Relaxed crystal structures

Cs2Pd3Se4 (Fmmm), relaxed in PBE:
{"group": "Fmmm", "cell": {"a": 6.64, "b": 11.272, "c": 14.927}, "sites": [["Cs", "8i", 0, 0, 0.1518], ["Pd", "4b", 0, 0, 0.5], ["Pd", "8e", 0.25, 0.25, 0], ["Se", "16m", 0, 0.3322, 0.1079]]}

CsPt2Se3 (R-3m), relaxed in PBE:
{"group": "R-3m", "cell": {"a": 7.561, "c": 21.843}, "sites": [["Cs", "6c", 0, 0, 0.2], ["Pt", "3a", 0, 0, 0], ["Pt", "9e", 0.5, 0, 0], ["Se", "18h", 0.1712, 0.8288, 0.0558]]}

Cs2TiS3 (Cmcm), relaxed in PBE:
{"group": "Cmcm", "cell": {"a": 12.791, "b": 9.142, "c": 6.591}, "sites": [["Cs", "8g", 0.1563, 0.1617, 0.25], ["Ti", "4c", 0, 0.5783, 0.25], ["S", "4c", 0, 0.8231, 0.25], ["S", "8e", 0.3736, 0, 0]]}

CsScSe2 (R-3m), relaxed in PBE:
{"group": "R-3m", "cell": {"a": 4.072, "c": 24.815}, "sites": [["Cs", "3a", 0, 0, 0], ["Sc", "3b", 0, 0, 0.5], ["Se", "6c", 0, 0, 0.2256]]}

CsTaS3 (P63mc), relaxed in PBE:
{"group": "P6_3mc", "cell": {"a": 7.553, "c": 6.052}, "sites": [["Cs", "2b", "1/3", "2/3", 0.75], ["Ta", "2a", 0, 0, 0.0478], ["S", "6c", 0.1511, 0.8489, 0.2512]]}

Cs3VSe4 (I-43m), relaxed in PBE:
{"group": "I-43m", "cell": {"a": 8.707}, "sites": [["Cs", "6b", 0, 0.5, 0.5], ["V", "2a", 0, 0, 0], ["Se", "8c", 0.1526, 0.1526, 0.1526]]}

Cs3TaS4 (I-43m), relaxed in PBE:
{"group": "I-43m", "cell": {"a": 8.545}, "sites": [["Cs", "6b", 0, 0.5, 0.5], ["Ta", "2a", 0, 0, 0], ["S", "8c", 0.1551, 0.1551, 0.1551]]}

Cs2TiSe3 (C2/m), relaxed in PBE:
{"group": "C2/m", "cell": {"a": 14.766, "b": 7.593, "c": 10.604, "beta": 124.45}, "sites": [["Cs", "4i", 0.3129, 0.5, 0.1867], ["Cs", "4i", 0.0834, 0.5, 0.3629], ["Ti", "4i", 0.1142, 0, 0.174], ["Se", "4i", 0.2916, 0, 0.2259], ["Se", "4i", 0.1165, 0, 0.3968], ["Se", "4g", 0, 0.2424, 0]]}

CsTi2Se4 (R-3m), no spin, relaxed in PBE:
{"group": "R-3m", "cell": {"a": 7.262, "c": 26.552}, "sites": [["Cs", "6c", 0, 0, 0.168], ["Ti", "3a", 0, 0, 0], ["Ti", "9e", 0.5, 0, 0], ["Se", "6c", 0, 0, 0.3908], ["Se", "18h", 0.5005, 0.4995, 0.3907]]}

Cs2Ni3S4 (Fmmm), relaxed in PBE:
{"group": "Fmmm", "cell": {"a": 5.958, "b": 10.139, "c": 15.368}, "sites": [["Cs", "8i", 0, 0, 0.1574], ["Ni", "4b", 0, 0, 0.5], ["Ni", "8e", 0.25, 0.25, 0], ["S", "16m", 0, 0.3326, 0.0923]]}

Cs2Pd3S4 (Fmmm), relaxed in PBE:
{"group": "Fmmm", "cell": {"a": 6.405, "b": 10.81, "c": 14.695}, "sites": [["Cs", "8i", 0, 0, 0.1582], ["Pd", "4b", 0, 0, 0.5], ["Pd", "8e", 0.25, 0.25, 0], ["S", "16m", 0, 0.3318, 0.1029]]}
